Relaxed surfaces of ScSbPt (F-43m)

Miller indices refer to the conventional cell with roughly a = 6.3 Å. A slab's termination, or an adsorbate's site, needn't be the most stable one. Unless it was free, the lattice is the bulk crystal's, which may come from another functional.

A (110) slab (7 Pt, 7 Sb and 7 Sc atoms), relaxed in r2SCAN:
21
Lattice="4.4916 0 0 0 6.3521 0 0 0 28.3748" pbc="T T F"
Sb 0 3.273 7.268
Sc 0 0.06 7.551
Pt 2.246 1.612 7.654
Sc 2.246 3.162 9.672
Pt 0 4.78 9.721
Sb 2.246 6.299 9.709
Pt 2.246 1.554 11.945
Sb 0 3.149 11.935
Sc 0 6.333 11.95
Sc 2.246 3.142 14.187
Pt 0 4.735 14.187
Sb 2.246 6.317 14.187
Pt 2.246 1.554 16.429
Sb 0 3.149 16.439
Sc 0 6.333 16.425
Sc 2.246 3.162 18.702
Pt 0 4.78 18.654
Sb 2.246 6.299 18.666
Pt 2.246 1.612 20.721
Sc 0 0.06 20.823
Sb 0 3.273 21.107

A (100) slab (10 Pt, 10 Sb and 10 Sc atoms), relaxed in r2SCAN:
30
Lattice="6.3521 0 0 0 6.3521 0 0 0 30.7802" pbc="T T F"
Pt 1.588 4.764 7.932
Sb 3.294 0.118 8.931
Sb 6.234 3.058 8.931
Sc 6.322 0.03 9.121
Sc 3.206 3.146 9.121
Pt 1.588 1.588 10.668
Pt 4.764 4.764 10.668
Sb 0 0 12.232
Sc 0.003 3.18 12.191
Sb 3.176 3.176 12.232
Sc 3.173 6.349 12.191
Pt 4.764 1.588 13.798
Pt 1.588 4.764 13.802
Sc 0 0 15.39
Sb 3.177 0 15.39
Sc 3.176 3.176 15.39
Sb 6.351 3.176 15.39
Pt 1.588 1.588 16.978
Pt 4.764 4.764 16.982
Sb 0 0 18.548
Sb 3.176 3.176 18.548
Sc 3.173 0.003 18.589
Sc 0.003 3.173 18.589
Pt 4.764 1.588 20.112
Pt 1.588 4.764 20.112
Sc 3.206 3.206 21.659
Sc 6.322 6.322 21.659
Sb 6.234 3.294 21.849
Sb 3.294 6.234 21.849
Pt 1.588 1.588 22.848

A (111) slab (4 Pt, 4 Sb and 4 Sc atoms), relaxed in r2SCAN with the first 6 atoms held:
12
Lattice="4.4916 0 0 -2.2458 3.8898 0 0 0 27.7358" pbc="T T F"
Sb 2.246 1.297 11.117
Pt 0 0 12.034
Sc 0 2.593 12.951
Sb 0 0 14.785
Pt 0 2.593 15.702
Sc 2.246 1.297 16.618
Sb 0 2.593 7.583
Pt 2.246 1.297 8.414
Sc 0 0 9.249
Sb 0 2.593 18.469
Pt 2.246 1.297 19.379
Sc 0 0 20.179

A (331) slab (10 Pt, 10 Sb and 10 Sc atoms), relaxed in r2SCAN with the first 12 atoms held:
30
Lattice="4.4916 0 0 2.2458 9.7892 0 0 0 28.744" pbc="T T F"
Sb 4.492 4.122 11.822
Pt 2.246 2.576 12.186
Sc 4.492 1.03 12.55
Sb 2.246 7.728 13.279
Pt 4.492 6.183 13.643
Sc 2.246 4.637 14.008
Sb 2.246 1.546 14.736
Pt 0 0 15.101
Sc 4.492 8.244 15.465
Sb 4.492 5.152 16.194
Pt 2.246 3.607 16.558
Sc 4.492 2.061 16.922
Sb 4.492 2.965 7.467
Pt 2.246 1.571 8.039
Sc 2.246 9.749 8.265
Sb 2.246 6.757 8.742
Pt 4.492 5.142 9.295
Sc 2.246 3.69 9.602
Sb 2.246 0.48 10.428
Pt 2.246 8.759 10.75
Sc 4.492 7.165 11.03
Sb 2.246 8.775 17.685
Pt 4.492 7.25 17.988
Sc 2.246 5.703 18.355
Sb 2.246 2.505 19.097
Pt 4.492 1.027 19.498
Sc 4.492 9.237 19.893
Pt 2.246 4.658 20.678
Sb 4.492 6.321 20.719
Sc 4.492 3.245 21.016

A (210) slab (10 Pt, 10 Sb and 10 Sc atoms), relaxed in r2SCAN with the first 12 atoms held:
30
Lattice="6.3521 0 0 -3.176 7.1018 0 0 0 28.3935" pbc="T T F"
Sc 0 1.42 11.711
Sb 3.176 1.42 11.711
Pt 1.588 6.392 12.421
Sb 0 4.261 13.131
Sc 3.176 4.261 13.131
Pt 1.588 2.131 13.842
Sb 0 0 14.552
Sc 3.176 0 14.552
Pt -1.588 4.971 15.262
Sc 0 2.841 15.972
Sb 3.176 2.841 15.972
Pt 4.764 0.71 16.682
Sb 3.058 0.016 7.371
Sc 6.133 0.189 7.671
Pt 1.582 5.051 8.346
Sc 3.194 2.747 8.848
Sb -0.021 2.882 8.775
Pt 1.537 0.725 9.652
Sc -0.006 5.694 10.27
Sb 3.216 5.657 10.307
Pt 4.749 3.541 11
Sb 0.031 5.7 17.368
Sc 3.165 5.654 17.409
Pt 1.538 3.543 18.064
Sc 3.122 1.457 18.761
Sb -0.012 1.353 18.923
Pt -1.627 6.295 19.336
Sc -0.067 4.232 20.098
Sb 2.929 4.475 20.469
Pt 4.589 2.435 20.608
